Relaxed point defects in Ti3Si (P63/mmc)

Each is one defect in a periodic cell, named by the atoms that it adds and removes. Nearby atoms may have rearranged, and its site needn't be the most stable one. Unless it was free, the lattice is the bulk crystal's, which may come from another functional.

Cu in place of one Ti atom (CuSi12Ti35), relaxed in r2SCAN:
48
Lattice="8.4436 4.8749 0 -8.4436 4.8749 0 28.1454 0 9.0051" pbc="T T T"
Ti 4.193 0.979 1.125
Si -0.054 3.21 1.128
Si 5.683 3.21 1.124
Ti 8.471 3.2 1.122
Cu 2.815 3.28 1.126
Ti -1.317 5.667 1.126
Ti 1.437 5.71 1.129
Ti 4.192 5.71 1.123
Ti 6.946 5.667 1.125
Ti 9.879 5.854 1.126
Ti 5.602 8.075 1.129
Si 2.815 8.193 1.126
Ti 4.253 3.982 3.315
Ti 9.817 8.852 3.322
Si 8.471 1.608 3.363
Ti 11.262 1.718 3.376
Ti 6.986 4.017 3.389
Ti 15.528 4.016 3.397
Ti 9.897 4.074 3.377
Ti 12.622 4.077 3.38
Si 5.6 6.487 3.364
Ti 8.393 6.514 3.4
Si 11.26 6.525 3.371
Ti 14.118 6.518 3.409
Ti 18.345 0.843 5.627
Si 16.887 3.248 5.628
Ti 19.714 3.207 5.6
Si 22.508 3.255 5.623
Ti 12.615 5.696 5.633
Ti 15.536 5.699 5.632
Ti 18.239 5.699 5.624
Ti 21.159 5.696 5.624
Ti 23.873 5.718 5.629
Ti 16.887 8.064 5.628
Si 19.71 8.13 5.634
Ti 14.06 3.207 5.656
Ti 19.656 6.518 7.847
Si 25.304 1.608 7.894
Ti 22.513 1.718 7.881
Ti 18.246 4.016 7.859
Ti 26.789 4.017 7.867
Ti 29.521 3.982 7.942
Ti 21.152 4.077 7.876
Ti 23.878 4.074 7.879
Si 22.515 6.525 7.885
Ti 25.382 6.514 7.856
Si 28.174 6.487 7.892
Ti 23.957 8.852 7.935

Cu in place of one Si atom (CuSi11Ti36), relaxed in r2SCAN:
48
Lattice="8.4436 4.8749 0 -8.4436 4.8749 0 28.1454 0 9.0051" pbc="T T T"
Ti 4.18 0.84 1.128
Ti 2.832 3.195 1.126
Ti 8.449 3.2 1.127
Cu 0.005 3.253 1.127
Si 5.634 3.253 1.128
Ti -1.358 5.729 1.126
Ti 1.367 5.727 1.129
Ti 4.273 5.718 1.127
Ti 6.986 5.709 1.126
Ti 9.911 5.711 1.13
Si 2.819 8.128 1.127
Ti 5.626 8.07 1.129
Si 8.449 1.616 3.37
Ti 11.275 1.681 3.378
Ti 4.28 4.049 3.38
Ti 7.001 4.029 3.38
Ti 9.898 4.027 3.379
Ti 12.617 4.046 3.379
Ti 15.524 4.046 3.4
Si 5.644 6.509 3.371
Ti 8.444 6.547 3.4
Si 11.253 6.508 3.371
Ti 14.066 6.558 3.381
Ti 9.818 8.915 3.401
Ti 18.35 0.847 5.63
Ti 14.081 3.197 5.63
Ti 19.714 3.2 5.626
Si 16.893 3.253 5.632
Si 22.522 3.253 5.63
Ti 12.626 5.72 5.635
Ti 15.531 5.72 5.626
Ti 18.252 5.719 5.63
Ti 21.162 5.717 5.634
Ti 23.88 5.712 5.626
Ti 16.889 8.075 5.634
Si 19.707 8.128 5.628
Si 25.346 1.633 7.889
Ti 22.531 1.682 7.879
Ti 18.258 4.026 7.881
Ti 21.157 4.03 7.879
Ti 23.877 4.046 7.88
Ti 26.781 4.042 7.86
Ti 29.518 4.042 7.86
Ti 19.707 6.546 7.861
Si 22.512 6.508 7.89
Si 28.15 6.491 7.89
Ti 25.321 6.558 7.882
Ti 23.983 8.926 7.882

Ta in place of one Ti atom (Si12TaTi35), relaxed in r2SCAN:
48
Lattice="8.4436 4.8749 0 -8.4436 4.8749 0 28.1454 0 9.0051" pbc="T T T"
Ti 4.18 0.9 1.125
Ti 8.445 3.224 1.121
Si -0.002 3.254 1.126
Si 5.642 3.254 1.128
Ta 2.822 3.364 1.128
Ti -1.369 5.734 1.129
Ti 1.332 5.725 1.128
Ti 4.309 5.724 1.127
Ti 7.012 5.732 1.127
Ti 9.908 5.778 1.129
Si 2.82 8.137 1.128
Ti 5.64 8.098 1.134
Si 8.45 1.626 3.382
Ti 11.268 1.642 3.367
Ti 4.287 4.005 3.396
Ti 6.997 4.016 3.38
Ti 9.898 4.014 3.373
Ti 12.608 4.029 3.376
Ti 15.537 4.033 3.38
Si 5.632 6.496 3.383
Ti 8.421 6.524 3.39
Si 11.264 6.504 3.384
Ti 14.095 6.516 3.39
Ti 9.799 8.878 3.388
Ti 18.36 0.844 5.624
Ti 14.084 3.214 5.616
Si 16.893 3.248 5.63
Ti 19.704 3.214 5.644
Si 22.527 3.248 5.642
Ti 12.632 5.738 5.626
Ti 15.534 5.732 5.633
Ti 18.253 5.731 5.626
Ti 21.156 5.74 5.635
Ti 23.872 5.719 5.636
Ti 16.894 8.102 5.63
Si 19.701 8.123 5.619
Ti 22.515 1.642 7.893
Si 25.334 1.625 7.878
Ti 18.245 4.031 7.879
Ti 21.173 4.027 7.885
Ti 23.883 4.013 7.887
Ti 26.784 4.018 7.881
Ti 29.495 4.002 7.865
Ti 19.684 6.515 7.87
Si 22.522 6.504 7.876
Ti 25.361 6.524 7.869
Si 28.152 6.496 7.877
Ti 23.983 8.879 7.871

Ta in place of one Si atom (Si11TaTi36), relaxed in r2SCAN:
48
Lattice="8.4436 4.8749 0 -8.4436 4.8749 0 28.1454 0 9.0051" pbc="T T T"
Ti 4.179 0.842 1.127
Ti 2.855 3.215 1.13
Ti 8.448 3.198 1.127
Ta 0.006 3.254 1.128
Si 5.634 3.253 1.131
Ti -1.385 5.74 1.13
Ti 1.398 5.74 1.125
Ti 4.277 5.719 1.128
Ti 6.993 5.681 1.13
Ti 9.907 5.68 1.125
Si 2.82 8.127 1.124
Ti 5.601 8.091 1.125
Si 8.449 1.632 3.375
Ti 11.271 1.684 3.383
Ti 4.282 4.044 3.389
Ti 6.993 4.028 3.388
Ti 9.902 4.029 3.382
Ti 12.616 4.041 3.382
Ti 15.505 4.052 3.422
Si 5.631 6.501 3.376
Ti 8.449 6.526 3.422
Si 11.267 6.5 3.376
Ti 14.068 6.563 3.388
Ti 9.833 8.928 3.421
Ti 18.359 0.849 5.63
Ti 14.078 3.187 5.63
Ti 19.714 3.199 5.629
Si 22.521 3.253 5.63
Ti 12.628 5.724 5.631
Ti 15.53 5.725 5.628
Ti 18.243 5.723 5.63
Ti 21.166 5.712 5.632
Ti 23.879 5.712 5.628
Ti 16.886 8.074 5.631
Si 19.707 8.128 5.601
Si 16.893 3.253 5.659
Ti 26.763 4.053 7.838
Ti 29.535 4.052 7.839
Ti 19.706 6.526 7.838
Si 25.332 1.626 7.884
Ti 22.53 1.686 7.871
Ti 18.252 4.03 7.878
Ti 21.161 4.027 7.873
Ti 23.872 4.042 7.872
Si 22.525 6.5 7.885
Si 28.15 6.507 7.884
Ti 25.328 6.561 7.878
Ti 23.981 8.919 7.877

Sn in place of one Ti atom (Si12SnTi35), relaxed in r2SCAN:
48
Lattice="8.4436 4.8749 0 -8.4436 4.8749 0 28.1454 0 9.0051" pbc="T T T"
Ti 4.179 0.998 1.127
Si -0.105 3.228 1.13
Si 5.744 3.228 1.125
Ti 8.48 3.275 1.125
Sn 2.821 3.439 1.126
Ti -1.332 5.714 1.128
Ti 6.972 5.714 1.127
Ti 1.364 5.807 1.129
Ti 4.276 5.808 1.126
Ti 9.903 5.873 1.129
Si 2.82 8.199 1.128
Ti 5.603 8.151 1.129
Si 8.458 1.619 3.37
Ti 11.254 1.686 3.375
Ti 4.316 3.974 3.401
Ti 6.996 3.997 3.389
Ti 9.896 4.026 3.385
Ti 12.619 4.027 3.393
Ti 15.535 3.998 3.399
Si 5.621 6.503 3.365
Ti 8.434 6.483 3.406
Ti 14.102 6.485 3.417
Ti 9.778 8.849 3.407
Si 11.269 6.46 3.463
Si 16.893 3.223 5.63
Ti 19.718 3.219 5.609
Si 22.532 3.239 5.638
Ti 15.546 5.709 5.633
Ti 18.237 5.708 5.627
Ti 21.143 5.716 5.603
Ti 23.869 5.71 5.61
Ti 16.893 8.081 5.63
Si 19.696 8.113 5.622
Ti 18.36 0.833 5.651
Ti 14.066 3.219 5.65
Ti 12.642 5.717 5.657
Ti 19.682 6.486 7.843
Si 22.515 6.46 7.797
Si 25.326 1.618 7.891
Ti 22.53 1.686 7.886
Ti 18.251 3.998 7.862
Ti 21.166 4.026 7.867
Ti 23.889 4.025 7.874
Ti 26.788 3.997 7.871
Ti 29.468 3.976 7.858
Ti 25.353 6.483 7.854
Si 28.164 6.503 7.896
Ti 24.009 8.849 7.851

Sn in place of one Si atom (Si11SnTi36), relaxed in r2SCAN:
48
Lattice="8.4436 4.8749 0 -8.4436 4.8749 0 28.1454 0 9.0051" pbc="T T T"
Ti 4.204 0.823 1.126
Sn 0 3.25 1.126
Ti 2.899 3.187 1.125
Si 5.629 3.25 1.126
Ti 8.444 3.23 1.126
Ti 6.94 5.646 1.125
Ti 9.948 5.646 1.126
Ti 4.239 5.698 1.126
Ti -1.395 5.792 1.125
Ti 1.395 5.792 1.126
Si 2.815 8.125 1.126
Ti 5.544 8.062 1.126
Si 8.441 1.619 3.374
Ti 11.284 1.683 3.379
Ti 6.998 4.013 3.384
Ti 9.888 4.011 3.379
Ti 4.284 4.053 3.384
Ti 12.602 4.056 3.379
Ti 15.489 4.059 3.446
Si 5.635 6.501 3.374
Ti 8.442 6.51 3.446
Si 11.254 6.505 3.374
Ti 14.049 6.558 3.384
Ti 9.843 8.931 3.446
Ti 18.355 0.848 5.628
Ti 14.073 3.18 5.628
Si 16.887 3.25 5.641
Ti 19.712 3.203 5.631
Si 22.516 3.25 5.628
Ti 12.63 5.72 5.625
Ti 15.515 5.72 5.631
Ti 18.234 5.723 5.628
Ti 21.155 5.702 5.625
Ti 23.878 5.702 5.631
Ti 16.877 8.078 5.625
Si 19.702 8.125 5.616
Ti 26.746 4.056 7.81
Ti 29.543 4.059 7.81
Ti 19.703 6.51 7.81
Si 25.335 1.63 7.883
Ti 22.54 1.683 7.872
Ti 18.257 4.011 7.877
Ti 21.148 4.013 7.872
Ti 23.861 4.053 7.872
Si 22.51 6.501 7.883
Si 28.148 6.494 7.883
Ti 25.305 6.558 7.877
Ti 23.987 8.931 7.877

Mo in place of one Ti atom (MoSi12Ti35), relaxed in r2SCAN:
48
Lattice="8.4436 4.8749 0 -8.4436 4.8749 0 28.1454 0 9.0051" pbc="T T T"
Ti 4.16 1.012 1.12
Si -0.013 3.249 1.126
Si 5.642 3.249 1.126
Ti 8.435 3.252 1.117
Mo 2.815 3.503 1.126
Ti -1.377 5.734 1.126
Ti 1.338 5.734 1.129
Ti 4.291 5.734 1.122
Ti 7.006 5.734 1.125
Ti 9.913 5.887 1.131
Ti 5.637 8.127 1.135
Si 2.815 8.169 1.126
Si 8.449 1.614 3.375
Ti 11.268 1.618 3.361
Ti 4.279 3.956 3.361
Ti 6.99 3.998 3.381
Ti 9.892 3.995 3.37
Ti 12.601 4.024 3.372
Ti 15.539 4.017 3.383
Si 5.619 6.488 3.377
Ti 8.392 6.489 3.404
Si 11.261 6.504 3.385
Ti 14.112 6.482 3.406
Ti 9.8 8.824 3.356
Ti 18.361 0.838 5.618
Ti 14.076 3.218 5.624
Si 16.887 3.243 5.628
Ti 19.698 3.218 5.633
Si 22.517 3.239 5.639
Ti 12.623 5.729 5.63
Ti 15.533 5.726 5.641
Ti 18.241 5.726 5.615
Ti 21.151 5.729 5.627
Ti 23.857 5.713 5.638
Ti 16.887 8.101 5.628
Si 19.701 8.114 5.618
Ti 22.506 1.618 7.896
Si 25.325 1.614 7.881
Ti 18.236 4.017 7.874
Ti 21.173 4.024 7.884
Ti 23.883 3.995 7.887
Ti 26.784 3.998 7.875
Ti 29.496 3.956 7.896
Ti 19.662 6.482 7.851
Si 22.513 6.504 7.871
Ti 25.383 6.489 7.853
Si 28.155 6.488 7.88
Ti 23.974 8.824 7.901

Mo in place of one Si atom (MoSi11Ti36), relaxed in r2SCAN:
48
Lattice="8.4436 4.8749 0 -8.4436 4.8749 0 28.1454 0 9.0051" pbc="T T T"
Ti 4.151 0.811 1.128
Ti 2.896 3.225 1.133
Ti 8.407 3.186 1.126
Mo 0.158 3.328 1.128
Si 5.645 3.255 1.132
Ti -1.326 5.655 1.13
Ti 4.292 5.731 1.128
Ti 6.996 5.698 1.127
Ti 1.428 5.769 1.123
Ti 9.867 5.766 1.124
Si 2.827 8.133 1.122
Ti 5.628 8.083 1.129
Si 8.45 1.627 3.368
Ti 11.28 1.675 3.384
Ti 6.988 4.042 3.396
Ti 9.905 4.037 3.362
Ti 12.626 4.029 3.391
Ti 4.276 4.056 3.397
Si 5.631 6.5 3.38
Ti 8.399 6.534 3.446
Si 11.26 6.505 3.375
Ti 14.07 6.562 3.371
Ti 9.785 8.904 3.398
Ti 15.482 4.015 3.452
Ti 18.352 0.847 5.628
Ti 14.074 3.192 5.64
Ti 19.715 3.196 5.634
Si 22.516 3.25 5.63
Ti 12.625 5.724 5.625
Ti 15.529 5.727 5.619
Ti 18.245 5.718 5.621
Ti 21.166 5.712 5.642
Ti 23.882 5.716 5.641
Ti 16.891 8.075 5.619
Si 19.703 8.129 5.599
Si 16.891 3.25 5.661
Ti 26.742 4.013 7.81
Ti 19.658 6.531 7.813
Si 25.331 1.627 7.881
Ti 22.534 1.675 7.861
Ti 18.248 4.045 7.867
Ti 21.161 4.03 7.889
Ti 23.881 4.028 7.866
Ti 29.487 4.026 7.864
Si 22.522 6.505 7.893
Si 28.15 6.499 7.884
Ti 25.337 6.561 7.898
Ti 23.979 8.933 7.878

Rh in place of one Ti atom (RhSi12Ti35, net moment 0.9 μB), relaxed in r2SCAN:
48
Lattice="8.4436 4.8749 0 -8.4436 4.8749 0 28.1454 0 9.0051" pbc="T T T"
Ti 4.187 0.918 1.12
Si -0.003 3.208 1.13
Rh 2.815 3.218 1.126
Si 5.632 3.208 1.121
Ti 8.48 3.197 1.12
Ti -1.32 5.688 1.129
Ti 1.439 5.721 1.133
Ti 4.19 5.721 1.119
Ti 6.949 5.688 1.122
Ti 9.886 5.793 1.131
Ti 5.593 8.072 1.132
Si 2.815 8.184 1.126
Ti 4.223 3.996 3.325
Ti 9.85 8.87 3.336
Si 8.469 1.614 3.367
Ti 11.262 1.742 3.385
Ti 6.968 4.02 3.367
Ti 15.552 4.025 3.379
Ti 9.888 4.075 3.387
Ti 12.623 4.085 3.384
Si 5.603 6.49 3.36
Ti 8.398 6.521 3.409
Si 11.259 6.51 3.402
Ti 14.112 6.52 3.413
Ti 18.349 0.829 5.647
Ti 14.067 3.198 5.648
Ti 19.707 3.198 5.609
Si 16.887 3.253 5.628
Si 22.507 3.258 5.614
Ti 12.622 5.698 5.643
Ti 15.532 5.704 5.627
Ti 18.242 5.704 5.629
Ti 21.153 5.698 5.614
Ti 23.869 5.704 5.61
Ti 16.887 8.068 5.628
Si 19.711 8.133 5.643
Ti 19.662 6.52 7.843
Ti 25.376 6.521 7.848
Si 25.306 1.614 7.89
Ti 22.512 1.742 7.871
Ti 18.222 4.025 7.877
Ti 26.806 4.02 7.89
Ti 29.551 3.996 7.931
Ti 21.152 4.085 7.872
Ti 23.886 4.075 7.87
Si 22.516 6.51 7.855
Si 28.172 6.49 7.897
Ti 23.924 8.87 7.92

Rh in place of one Si atom (RhSi11Ti36), relaxed in r2SCAN:
48
Lattice="8.4436 4.8749 0 -8.4436 4.8749 0 28.1454 0 9.0051" pbc="T T T"
Ti 4.176 0.839 1.126
Rh 0 3.25 1.126
Ti 2.839 3.194 1.126
Si 5.629 3.25 1.131
Ti 8.444 3.198 1.126
Ti -1.371 5.737 1.126
Ti 1.371 5.737 1.125
Ti 4.267 5.714 1.126
Ti 6.976 5.694 1.126
Ti 9.912 5.694 1.125
Si 2.815 8.125 1.12
Ti 5.605 8.069 1.125
Si 8.444 1.615 3.368
Ti 11.27 1.676 3.374
Ti 4.27 4.047 3.385
Ti 6.999 4.028 3.385
Ti 9.89 4.027 3.374
Ti 12.615 4.047 3.374
Ti 15.521 4.036 3.418
Si 5.637 6.505 3.368
Ti 8.446 6.549 3.418
Si 11.25 6.505 3.368
Ti 14.062 6.55 3.385
Ti 9.807 8.915 3.418
Ti 18.339 0.838 5.628
Ti 14.073 3.199 5.628
Si 16.887 3.25 5.643
Ti 19.706 3.196 5.628
Si 22.516 3.25 5.628
Ti 12.62 5.718 5.628
Ti 15.525 5.718 5.628
Ti 18.25 5.713 5.628
Ti 21.158 5.711 5.628
Ti 23.875 5.711 5.628
Ti 16.883 8.071 5.628
Si 19.702 8.125 5.614
Ti 26.782 4.04 7.839
Ti 29.511 4.036 7.839
Ti 19.7 6.549 7.839
Si 25.339 1.63 7.888
Ti 22.527 1.675 7.871
Ti 18.256 4.027 7.882
Ti 21.147 4.028 7.871
Ti 23.875 4.047 7.871
Si 22.508 6.505 7.888
Si 28.145 6.49 7.888
Ti 25.319 6.551 7.882
Ti 23.974 8.922 7.882
